Relaxed structures from a DFT study of these cases:
- an O vacancy with added F near the interface of amorphous Al2O3 on amorphous In3GaZn2O8
- an O vacancy near the interface of amorphous Al2O3 on amorphous In3GaZn2O8

They can include metastable forms and reference structures, such as a clean host or a free molecule. Learned potentials proposed many of the starting structures, and made any amorphous part.

A periodic cell (Al52FGa10In30O157Zn20, charge +1), relaxed in r2SCAN:
270
Lattice="11 0 0 0 11 0 0 0 26.1985" pbc="T T T"
O 0.314 10.058 0.212
O 7.525 9.473 0.251
In 8.212 3.519 0.423
O 5.519 7.156 0.61
In 2.542 3.751 0.655
Zn 6.927 0.238 0.819
Zn 3.582 0.343 0.784
O 9.209 5.184 1.008
Ga 5.715 5.274 1.051
In 3.45 7.457 1.107
In 9.38 9.102 1.088
O 5.965 3.196 1.161
O 1.301 7.729 1.162
O 3.84 5.221 1.425
In 0.078 6.024 1.432
Zn 0.036 2.424 1.637
O 9.169 2.237 1.717
O 3.262 9.674 1.741
O 3.285 2.042 1.917
Zn 1.327 9.711 1.959
O 1.024 3.985 2.276
O 5.842 0.114 2.437
O 9.442 7.488 2.417
O 0.858 0.789 2.561
O 8.847 10.52 2.574
Zn 8.45 5.731 2.719
In 5.32 2.123 2.806
O 6.516 5.642 2.756
O 3.935 7.272 3.167
Zn 4.126 5.203 3.423
Ga 10.32 0.095 3.51
Ga 2.332 1.537 3.47
Zn 8.868 2.741 3.539
O 0.571 6.518 3.627
O 0.24 9.442 3.636
In 4.288 9.465 3.565
O 7.158 1.977 3.936
O 9.441 4.518 4.019
Ga 10.197 7.741 4.127
In 7.268 10.707 4.149
O 4.707 3.539 4.218
O 6.155 8.932 4.213
O 3.557 0.384 4.275
In 0.649 4.443 4.328
Zn 2.313 7.134 4.296
O 10.048 1.514 4.599
In 6.42 6.899 4.574
O 2.655 5.302 4.829
O 1.776 2.584 4.88
O 8.545 7.143 5.022
O 2.956 8.728 5.226
Zn 1.187 9.499 5.372
In 6.332 2.889 5.627
O 8.858 10.173 5.568
O 6.858 5.005 5.683
O 10.857 8.11 5.91
Zn 4.328 0.504 6.044
O 6.361 0.497 5.989
In 8.965 5.019 6.064
In 3.178 3.881 6.157
O 0.109 4.849 6.324
O 5.173 6.946 6.279
In 9.175 1.054 6.467
Zn 1.198 1.59 6.51
O 4.542 2.375 6.616
O 8.153 2.967 6.741
In 8.886 8.428 6.845
O 1.213 10.663 6.86
Zn 0.402 6.579 7.067
In 3.893 8.266 7.123
Zn 5.876 5.489 7.317
O 10.64 1.97 7.518
O 4.318 10.309 7.617
O 2.147 2.856 7.712
O 9.373 6.457 7.663
O 1.795 7.77 7.88
O 7.182 8.763 8.003
In 6.444 10.778 8.008
O 4.194 4.726 8.079
Ga 0.945 9.483 8.214
O 8.373 0.565 8.376
In 4.019 2.573 8.692
In 7.802 2.786 8.833
O 10.191 9.189 8.815
O 5.967 1.726 8.92
O 6.851 4.842 8.923
In 0.42 3.063 9.051
O 4.381 8.036 9.244
Zn 8.653 5.628 9.253
O 9.479 3.88 9.674
Zn 2.306 7.519 9.818
O 1.824 9.683 9.836
In 6.577 8.171 9.912
In 3.956 10.128 9.851
O 3.278 1.109 9.986
In 4.855 5.231 10.043
In 9.317 0.092 10.148
O 6.07 10.206 10.242
O 10.876 1.402 10.373
O 1.859 3.764 10.38
O 8.527 7.213 10.438
Ga 10.177 8.073 10.354
Zn 1.512 0.48 10.631
O 0.56 6.941 10.648
O 4.664 3.28 10.729
Zn 5.994 1.703 10.923
O 7.987 1.692 10.856
O 3.228 6.315 11.061
O 6.037 6.518 11.179
Ga 3.027 2.776 11.542
O 9.867 9.542 11.532
In 9.306 2.988 11.755
In 1.458 5.331 11.843
O 3.722 9.535 11.993
Zn 7.892 6.384 12.163
O 2.17 1.295 12.303
In 4.488 7.492 12.302
O 10.877 4.04 12.418
O 7.984 4.512 12.595
Zn 5.551 10.361 12.65
O 5.357 1.231 12.679
O 6.231 8.595 12.724
O 2.894 4.074 12.863
O 10.085 1.401 13.176
Ga 9.91 8.997 13.304
O 8.687 7.607 13.524
Ga 0.9 1.459 13.556
In 2.455 9.477 13.635
O 0.598 8.41 13.776
O 3.388 7.545 14.007
Al 10.969 4.232 14.144
O 0.916 5.674 14.052
Ga 5.918 1.997 14.223
O 5.708 3.846 14.237
Al 7.542 4.184 14.273
Zn 3.889 4.486 14.344
O 7.72 2.372 14.555
In 7.113 8.557 14.6
O 1.311 10.969 14.571
O 0.89 2.859 14.744
O 6.383 10.536 14.713
O 9.401 9.984 14.85
O 9.439 4.471 15.008
Al 0.722 7.104 14.967
In 9.289 1.123 15.067
O 7.269 5.689 15.342
O 3.073 9.409 15.72
Al 3.621 7.645 15.85
O 4.036 5.769 15.879
Al 8.961 5.928 15.935
O 10.16 7.253 15.876
O 5.613 7.697 15.948
O 5.197 1.594 15.959
O 1.901 6.905 16.234
Al 5.947 0.045 16.294
O 2.969 3.529 16.294
Al 9.755 8.964 16.322
Al 1.806 10.524 16.27
Al 5.756 5.862 16.381
Al 1.222 2.64 16.502
O 10.335 2.017 16.682
Al 2.347 5.202 16.675
O 8.043 8.61 16.654
F 7.673 0.413 16.909
O 2.037 1.138 16.894
O 0.273 9.719 16.942
Al 4.49 2.893 16.993
O 0.594 4.294 17.03
O 5.696 4.197 17.229
Al 9.756 3.56 17.388
O 5.442 9.843 17.431
O 8.855 5.128 17.51
Al 6.516 8.28 17.507
O 7.975 2.858 17.81
O 3.83 7.739 17.87
O 6.619 6.422 17.951
Al 7.231 4.46 18.108
O 2.557 10.253 18.233
O 2.512 5.297 18.434
Al 4.037 9.383 18.389
Al 7.834 1.295 18.501
O 4.161 2.042 18.484
Al 2.496 1.128 18.736
Al 0.805 9.62 18.689
O 1.384 2.578 18.811
Al 2.675 6.952 18.953
Al 1.082 4.373 19.091
O 6.395 0.607 19.186
O 10.13 3.471 19.182
O 1.291 7.992 19.159
O 6.779 8.556 19.262
O 10.116 9.095 19.279
O 9.282 0.869 19.375
O 10.995 5.743 19.436
O 0.745 0.217 19.565
Al 10.849 1.854 19.558
Al 7.172 6.82 19.699
O 7.461 4.742 19.861
Al 10.626 7.432 19.908
Al 5.002 1.559 20.015
Al 9.39 5.035 19.962
O 8.884 6.811 20.028
O 4.477 9.363 20.162
Al 6.315 9.985 20.337
Al 9.431 10.335 20.288
O 3.288 0.886 20.429
O 3.385 6.784 20.557
O 1.792 4.319 20.903
O 5.885 6.398 20.865
O 5.882 2.837 20.979
O 7.917 10.234 21.087
O 0.388 1.914 21.289
Al 6.086 4.644 21.33
Al 4.778 7.764 21.319
O 5.506 0.374 21.406
Al 0.906 0.2 21.488
O 2.013 9.821 21.544
Al 3.73 10.474 21.515
O 9.797 4.638 21.636
O 0.101 7.429 21.623
Al 2.894 5.503 21.655
O 10.362 10.413 21.756
O 6.127 8.793 21.968
Al 1.321 3.108 22.103
O 4.315 4.576 22.204
Al 6.466 1.675 22.334
Al 1.643 8.162 22.4
Al 0.061 5.764 22.538
O 3.574 8.298 22.587
O 8.128 2.295 22.701
Al 7.501 9.586 22.683
O 7.134 4.863 22.829
O 1.84 6.314 22.814
O 2.713 2.424 23.015
Al 8.772 4.107 22.986
O 0.591 4.061 23.346
O 3.921 10.916 23.317
O 0.972 0.422 23.44
Al 4.094 3.409 23.526
O 8.923 8.906 23.491
Al 10.395 10.005 23.455
O 6.96 0.089 23.571
O 5.536 2.394 23.697
O 9.754 5.886 23.77
Al 2.6 0.874 23.901
O 0.687 8.805 23.867
O 4.944 6.438 24.047
Al 6.489 5.763 24.237
Al 4.083 7.906 24.218
Al 8.525 1.54 24.284
Al 9.184 7.378 24.434
Al 5.354 10.8 24.369
O 9.789 0.33 24.586
O 9.298 3.359 24.61
O 7.488 7.114 24.848
O 5.328 9.093 24.823
Al 0.027 3.853 24.983
O 3.96 3.392 25.307
O 2.758 8.039 25.35
Al 0.485 0.605 25.387
O 2.302 0.623 25.576
Al 5.642 2.589 25.602
O 6.535 4.601 25.573
Al 0.965 8.399 25.631
O 7.418 1.787 25.662
O 5.144 0.767 25.844
O 10.21 7.76 25.809
Al 6.494 8.215 25.837
O 0.412 2.333 25.871
O 0.981 4.959 25.974

A periodic cell (Al52FGa10In30O157Zn20, charge +1), relaxed in r2SCAN:
270
Lattice="11 0 0 0 11 0 0 0 26.1985" pbc="T T T"
O 7.538 9.44 0.241
O 0.319 10.017 0.192
In 8.25 3.489 0.386
O 5.538 7.131 0.625
In 2.557 3.722 0.655
Zn 6.956 0.204 0.836
Zn 3.608 0.309 0.788
Ga 5.727 5.242 1.049
O 9.213 5.156 1.015
In 3.462 7.431 1.101
O 1.304 7.689 1.148
In 9.389 9.063 1.071
O 5.987 3.173 1.166
O 3.849 5.194 1.428
In 0.082 5.987 1.422
Zn 0.047 2.393 1.621
O 9.18 2.215 1.717
O 3.258 9.646 1.744
O 3.289 2.014 1.92
Zn 1.322 9.684 1.944
O 1.028 3.956 2.276
O 5.84 0.086 2.44
O 9.433 7.459 2.405
O 0.855 0.765 2.564
O 8.831 10.492 2.561
Zn 8.441 5.7 2.717
In 5.325 2.101 2.799
O 6.509 5.611 2.769
O 3.933 7.244 3.17
Zn 4.12 5.169 3.428
Ga 10.303 0.081 3.494
Ga 2.329 1.52 3.472
Zn 8.862 2.712 3.534
O 0.557 6.488 3.62
O 0.215 9.417 3.614
In 4.277 9.444 3.567
O 7.152 1.95 3.948
O 9.423 4.488 4.028
Ga 10.18 7.713 4.114
O 4.694 3.5 4.219
In 7.255 10.688 4.159
O 3.549 0.364 4.282
In 0.631 4.416 4.325
Zn 2.301 7.101 4.278
O 6.134 8.92 4.25
O 10.02 1.477 4.612
In 6.399 6.876 4.574
O 2.643 5.272 4.834
O 1.76 2.562 4.884
O 8.526 7.118 5.013
O 2.921 8.709 5.204
Zn 1.156 9.488 5.343
In 6.305 2.879 5.626
O 8.824 10.16 5.588
O 6.833 4.989 5.707
O 10.834 8.088 5.896
Zn 4.31 0.516 6.046
O 6.347 0.509 6.014
In 8.941 4.987 6.071
In 3.131 3.863 6.19
O 0.088 4.827 6.322
O 5.127 6.904 6.262
In 9.122 1.037 6.49
Zn 1.155 1.574 6.507
O 4.523 2.379 6.654
O 8.099 2.951 6.786
In 8.864 8.402 6.834
O 1.168 10.646 6.836
Zn 0.372 6.554 7.059
In 3.848 8.239 7.085
Zn 5.821 5.462 7.328
O 10.592 1.986 7.491
O 4.289 10.297 7.607
O 2.106 2.819 7.735
O 9.328 6.423 7.667
O 1.76 7.743 7.861
O 7.125 8.777 7.933
In 6.409 10.8 8.03
O 4.141 4.716 8.118
Ga 0.877 9.445 8.167
O 8.332 0.573 8.443
In 3.975 2.571 8.731
O 10.133 9.135 8.757
In 7.731 2.779 8.876
O 5.906 1.712 9.028
O 6.772 4.88 8.98
In 0.342 3.027 9.066
O 4.336 7.981 9.182
Zn 8.621 5.605 9.277
O 9.403 3.854 9.722
Zn 2.259 7.508 9.812
In 6.514 8.087 9.774
O 1.764 9.656 9.783
In 3.874 10.104 9.773
O 3.23 1.101 10.032
In 4.789 5.271 10.081
O 6.001 10.098 10.249
In 9.227 0.12 10.252
Ga 10.12 8.065 10.312
O 10.836 1.359 10.356
O 1.767 3.749 10.388
O 8.464 7.216 10.422
Zn 1.451 0.416 10.629
O 0.5 6.925 10.614
O 4.567 3.316 10.791
O 7.902 1.726 10.934
Zn 5.93 1.897 11.089
O 3.188 6.341 11.095
O 5.973 6.617 11.232
O 9.831 9.513 11.524
Ga 2.902 2.731 11.552
In 1.404 5.344 11.82
In 9.167 3.046 11.871
O 3.63 9.519 11.909
Zn 7.815 6.515 12.216
O 2.044 1.238 12.317
Zn 5.503 10.387 12.254
In 4.465 7.554 12.361
O 10.757 4.114 12.458
O 7.828 4.614 12.565
O 5.388 1.157 12.799
O 2.74 4.014 12.87
O 6.115 8.771 12.958
O 9.955 1.349 13.167
Ga 9.901 8.921 13.3
Ga 0.744 1.36 13.56
O 8.578 7.663 13.579
In 2.442 9.533 13.644
O 0.605 8.387 13.749
O 1.022 5.677 14.049
O 3.323 7.598 14.012
Al 7.144 4.186 14.117
O 5.486 3.63 14.248
Al 0.047 4.26 14.154
Zn 3.8 4.448 14.307
O 7.702 2.541 14.4
Ga 5.969 1.718 14.466
O 1.305 10.986 14.636
O 0.828 2.786 14.738
In 7.115 8.935 14.72
O 9.466 9.911 14.845
In 8.94 0.99 14.977
Al 0.76 7.103 14.972
O 6.949 0.072 15.187
O 9.742 4.545 15.273
O 7.222 5.589 15.252
O 3.066 9.452 15.714
O 4.049 5.827 15.81
Al 3.668 7.719 15.832
Al 8.86 5.975 15.903
O 10.186 7.221 15.885
O 5.646 7.715 15.853
O 5.21 1.556 16.212
O 3.108 3.566 16.217
Al 1.558 2.718 16.319
O 1.925 6.942 16.26
Al 9.805 8.937 16.342
Al 1.817 10.544 16.335
Al 5.773 5.923 16.358
O 8.099 8.517 16.635
O 9.738 2.043 16.682
Al 2.474 5.282 16.652
O 1.878 1.193 17.007
Al 10.019 3.813 17.004
O 0.791 4.209 16.975
O 0.299 9.716 16.993
Al 4.564 2.936 17.084
Al 6.261 0.411 17.162
O 5.622 4.329 17.234
O 5.525 9.787 17.241
O 8.707 4.977 17.445
F 8.068 0.148 17.458
Al 6.534 8.292 17.47
O 3.897 7.815 17.846
O 7.221 2.482 17.948
O 6.623 6.501 17.887
Al 7.152 4.221 18.113
Al 8.731 1.72 18.159
O 2.617 10.288 18.221
Al 4.164 9.486 18.337
O 2.658 5.341 18.415
O 4.015 2.222 18.585
Al 0.859 9.609 18.736
Al 2.438 1.165 18.844
O 9.788 3.243 18.911
Al 2.791 7.017 18.944
O 5.924 0.375 19.006
O 1.358 2.669 19.035
O 1.312 7.923 19.105
Al 1.374 4.422 19.221
O 6.799 8.563 19.246
O 0.015 5.54 19.343
O 10.181 9.064 19.321
O 9.421 0.877 19.513
O 0.845 0.25 19.596
Al 7.188 6.8 19.607
Al 10.88 1.91 19.698
O 7.428 4.701 19.816
Al 9.354 4.907 19.838
Al 10.662 7.329 19.826
O 8.932 6.714 19.862
Al 4.966 1.561 19.997
O 4.468 9.323 20.17
Al 6.291 10.011 20.267
Al 9.432 10.302 20.288
O 3.28 0.884 20.501
O 3.416 6.777 20.57
O 5.926 6.4 20.831
O 5.859 2.839 20.971
O 1.894 4.365 20.992
O 7.898 10.241 21.041
Al 6.115 4.641 21.297
Al 4.821 7.774 21.295
O 5.554 0.385 21.4
O 0.41 1.914 21.4
Al 0.934 0.178 21.525
O 9.813 4.546 21.536
O 0.155 7.324 21.536
O 2.022 9.775 21.538
Al 3.751 10.441 21.517
Al 2.975 5.561 21.758
O 10.378 10.39 21.756
O 6.126 8.789 21.992
Al 1.395 3.105 22.147
Al 6.474 1.696 22.291
O 4.368 4.587 22.254
Al 1.655 8.13 22.386
Al 0.08 5.717 22.49
O 3.594 8.261 22.584
Al 7.51 9.585 22.64
O 8.14 2.274 22.681
O 7.155 4.844 22.805
Al 8.798 4.081 22.945
O 1.85 6.318 22.872
O 2.756 2.416 23.063
O 0.597 4.061 23.337
O 3.958 10.889 23.315
O 8.92 8.867 23.447
Al 10.386 9.957 23.444
O 1.024 0.378 23.455
Al 4.147 3.397 23.549
O 7.022 0.07 23.59
O 5.572 2.365 23.706
O 9.728 5.864 23.665
O 0.674 8.755 23.839
Al 2.647 0.848 23.921
O 4.957 6.42 24.089
Al 8.488 1.452 24.246
Al 6.504 5.728 24.224
Al 4.101 7.896 24.218
Al 9.187 7.34 24.392
Al 5.398 10.78 24.365
O 9.803 0.291 24.56
O 9.311 3.348 24.589
O 7.504 7.074 24.846
O 5.344 9.076 24.832
Al 0.037 3.804 24.971
O 3.994 3.368 25.326
O 2.769 8.031 25.347
Al 0.503 0.565 25.361
O 2.322 0.595 25.591
Al 5.673 2.559 25.612
O 6.552 4.567 25.566
Al 0.969 8.355 25.61
O 7.442 1.751 25.667
O 5.166 0.74 25.845
O 10.213 7.713 25.775
Al 6.507 8.178 25.829
O 0.418 2.288 25.856
O 0.984 4.912 25.969

A periodic cell (Al52FGa10In30O157Zn20, charge +1), relaxed in HSE06:
270
Lattice="11 0 0 0 11 0 0 0 26.1985" pbc="T T T"
O 7.536 9.461 0.246
O 0.322 10.051 0.201
In 8.246 3.521 0.393
O 5.525 7.168 0.593
In 2.58 3.748 0.652
Zn 6.924 0.223 0.798
Zn 3.595 0.336 0.767
O 9.239 5.168 1.017
Ga 5.739 5.292 1.039
O 5.997 3.2 1.139
In 3.461 7.457 1.094
O 1.309 7.704 1.137
In 9.381 9.079 1.075
O 3.868 5.214 1.417
In 0.101 6.001 1.41
Zn 0.059 2.413 1.606
O 9.188 2.253 1.706
O 3.27 9.667 1.743
O 3.305 2.029 1.922
Zn 1.332 9.699 1.945
O 1.05 3.974 2.267
O 5.862 0.125 2.434
O 9.463 7.482 2.405
O 0.869 0.788 2.565
O 8.864 10.486 2.582
Zn 8.47 5.718 2.719
In 5.365 2.127 2.771
O 6.529 5.664 2.75
O 3.918 7.259 3.147
Zn 4.129 5.162 3.416
Ga 10.337 0.082 3.491
Ga 2.354 1.52 3.475
Zn 8.883 2.698 3.538
O 0.572 6.491 3.614
O 0.257 9.432 3.638
In 4.265 9.431 3.574
O 7.167 1.95 3.953
O 9.444 4.484 4.019
Ga 10.208 7.727 4.112
O 4.731 3.494 4.194
O 6.138 8.925 4.201
In 7.264 10.689 4.151
O 3.517 0.322 4.3
In 0.651 4.425 4.31
Zn 2.318 7.087 4.285
O 10.038 1.46 4.619
In 6.434 6.894 4.573
O 2.669 5.254 4.834
O 1.773 2.561 4.885
O 8.543 7.128 5.003
O 2.945 8.674 5.238
Zn 1.191 9.476 5.383
In 6.324 2.87 5.619
O 8.808 10.155 5.612
O 6.863 4.977 5.681
O 10.836 8.093 5.901
Zn 4.345 0.485 6.041
O 6.361 0.486 6.006
In 8.961 4.981 6.048
In 3.136 3.846 6.187
O 0.1 4.838 6.291
O 5.195 6.928 6.271
In 9.153 1.031 6.484
Zn 1.17 1.571 6.526
O 4.533 2.368 6.619
O 8.127 2.936 6.762
In 8.869 8.392 6.831
O 1.185 10.635 6.877
Zn 0.372 6.559 7.058
In 3.883 8.211 7.111
Zn 5.869 5.451 7.311
O 10.609 1.973 7.522
O 9.341 6.414 7.646
O 4.347 10.25 7.604
O 2.132 2.826 7.747
O 1.774 7.735 7.885
O 7.192 8.748 8.012
In 6.457 10.753 8.012
O 4.175 4.697 8.082
Ga 0.913 9.439 8.214
O 8.366 0.55 8.417
In 4.021 2.528 8.693
In 7.795 2.768 8.85
O 10.172 9.137 8.82
O 6.823 4.817 8.936
O 5.968 1.696 8.962
In 0.381 3.013 9.084
O 4.375 7.959 9.203
Zn 8.634 5.591 9.252
O 9.457 3.847 9.723
Zn 2.241 7.509 9.843
O 1.816 9.641 9.822
In 3.939 10.071 9.783
O 3.285 1.044 9.95
In 6.544 8.083 9.866
In 4.773 5.243 10.033
In 9.298 0.097 10.189
O 6.039 10.094 10.261
O 10.89 1.341 10.38
O 1.764 3.764 10.426
Ga 10.116 8.047 10.361
O 8.481 7.16 10.46
Zn 1.541 0.455 10.624
O 4.587 3.287 10.711
O 0.503 6.929 10.691
O 7.998 1.707 10.897
Zn 5.983 1.802 10.965
O 3.175 6.327 11.1
O 5.973 6.486 11.187
O 9.811 9.517 11.539
Ga 2.966 2.816 11.561
In 9.267 3.001 11.854
In 1.393 5.333 11.886
O 3.692 9.481 11.928
Zn 7.828 6.37 12.225
O 2.158 1.304 12.31
In 4.458 7.468 12.34
Zn 5.589 10.293 12.395
O 10.809 4.08 12.53
O 5.433 1.15 12.657
O 7.939 4.487 12.723
O 6.207 8.532 12.771
O 2.877 4.114 12.861
O 10.095 1.429 13.283
Ga 9.896 8.962 13.311
Ga 0.91 1.471 13.599
O 8.657 7.601 13.556
In 2.442 9.52 13.557
O 0.608 8.422 13.772
O 0.934 5.682 14.109
O 3.384 7.699 14.066
Ga 5.954 1.709 14.319
O 5.627 3.613 14.316
Al 7.366 4.065 14.332
Al 10.998 4.23 14.259
Zn 3.832 4.26 14.433
O 7.709 2.291 14.624
In 7.125 8.664 14.615
O 1.369 10.95 14.579
O 6.167 10.54 14.732
O 0.986 2.869 14.774
O 9.377 9.963 14.832
Al 0.73 7.13 14.987
In 9.306 1.114 15.192
O 9.543 4.403 15.264
O 7.251 5.583 15.371
O 3.396 9.723 15.695
O 4.921 1.44 15.903
O 4.052 5.786 15.864
O 10.171 7.255 15.884
Al 3.695 7.633 15.866
O 5.621 7.716 15.935
Al 8.932 5.946 15.977
Al 4.956 10.66 15.975
O 1.951 7.009 16.227
O 3.009 3.569 16.299
Al 9.749 8.973 16.323
Al 1.852 10.57 16.286
Al 5.757 5.847 16.415
Al 1.266 2.676 16.563
O 8.051 8.514 16.617
O 10.444 2.059 16.709
Al 2.374 5.256 16.674
O 2.099 1.166 16.895
O 0.329 9.708 16.893
F 8.248 0.265 16.975
Al 4.506 2.835 16.966
O 0.67 4.373 17.005
O 5.708 4.153 17.226
Al 9.78 3.636 17.264
Al 6.516 8.32 17.498
O 5.414 9.847 17.459
O 8.841 5.182 17.582
O 8.022 2.84 17.734
O 6.573 6.441 17.948
O 3.817 7.76 17.857
Al 7.246 4.402 18.107
O 2.584 10.244 18.185
Al 7.919 1.236 18.391
O 2.531 5.336 18.429
O 4.192 2.04 18.484
Al 4.053 9.368 18.461
Al 2.527 1.147 18.745
Al 0.823 9.643 18.663
O 1.425 2.616 18.753
Al 2.674 6.975 18.964
O 10.187 3.529 19.103
Al 1.079 4.412 19.054
O 6.483 0.614 19.174
O 1.309 8.033 19.169
O 6.785 8.567 19.25
O 10.133 9.14 19.241
O 9.323 0.933 19.414
O 0.021 5.796 19.42
O 0.802 0.252 19.514
Al 10.873 1.899 19.502
Al 7.172 6.821 19.671
O 7.459 4.745 19.846
Al 9.407 5.066 19.889
Al 10.626 7.471 19.897
Al 5.073 1.555 19.979
O 8.888 6.835 19.989
O 4.501 9.366 20.191
Al 6.363 10.011 20.311
Al 9.46 10.383 20.269
O 3.334 0.884 20.409
O 3.411 6.807 20.552
O 1.81 4.343 20.878
O 5.908 6.41 20.867
O 5.894 2.851 20.974
O 7.958 10.223 21.074
O 0.442 1.935 21.234
Al 6.11 4.654 21.319
Al 4.81 7.776 21.334
O 5.549 0.385 21.384
Al 0.944 0.225 21.452
O 2.048 9.844 21.534
Al 3.767 10.495 21.51
O 9.804 4.664 21.58
Al 2.912 5.519 21.638
O 0.106 7.465 21.608
O 10.407 10.429 21.722
O 6.149 8.81 21.972
Al 1.345 3.131 22.073
O 4.327 4.593 22.204
Al 6.494 1.699 22.314
Al 1.66 8.178 22.382
Al 0.063 5.781 22.485
O 3.586 8.302 22.589
O 8.15 2.316 22.688
Al 7.527 9.6 22.666
O 7.152 4.87 22.822
O 1.838 6.327 22.778
O 2.725 2.446 23.008
Al 8.807 4.141 22.96
O 0.586 4.069 23.309
O 3.949 10.945 23.297
O 0.994 0.443 23.412
Al 10.423 10.017 23.419
Al 4.117 3.415 23.513
O 8.951 8.922 23.465
O 6.99 0.102 23.555
O 5.556 2.397 23.687
O 9.752 5.902 23.717
Al 2.617 0.889 23.879
O 0.711 8.823 23.853
O 4.973 6.464 24.045
Al 6.512 5.774 24.225
Al 4.098 7.921 24.216
Al 8.546 1.551 24.258
Al 5.382 10.82 24.344
Al 9.202 7.392 24.398
O 9.811 0.336 24.55
O 9.324 3.376 24.592
O 7.509 7.131 24.825
O 5.338 9.116 24.814
Al 0.062 3.826 24.953
O 3.986 3.389 25.297
O 2.772 8.038 25.347
Al 0.504 0.589 25.355
O 2.32 0.605 25.549
O 7.444 1.799 25.639
Al 5.669 2.589 25.586
O 6.564 4.63 25.576
Al 0.973 8.401 25.615
O 5.17 0.769 25.832
O 0.427 2.309 25.844
O 10.22 7.764 25.78
Al 6.501 8.218 25.811
O 1.007 4.917 25.966
